Relaxed structures: SrRh6Sn3As

In SrRh6Sn3As, every As atom was replaced by P or Bi. Each began in the structure of SrRh6Sn3As, and the atoms and the lattice relaxed within its symmetry.

SrRh6Sn3P (P-6m2), relaxed in PBEsol (VASP):
{"group": "P-6m2", "cell": {"a": 7.436, "c": 3.917}, "sites": [["P", "1a", 0, 0, 0], ["Rh", "3j", 0.1836, 0.3673, 0], ["Rh", "3k", 0.2419, 0.121, 0.5], ["Sn", "3k", 0.0567, 0.5284, 0.5], ["Sr", "1e", "2/3", "1/3", 0]]}

SrRh6Sn3Bi (P-6m2), relaxed in PBEsol (VASP):
{"group": "P-6m2", "cell": {"a": 7.595, "c": 4.09}, "sites": [["Bi", "1a", 0, 0, 0], ["Rh", "3j", 0.2028, 0.4057, 0], ["Rh", "3k", 0.2636, 0.1318, 0.5], ["Sn", "3k", 0.0591, 0.5296, 0.5], ["Sr", "1e", "2/3", "1/3", 0]]}
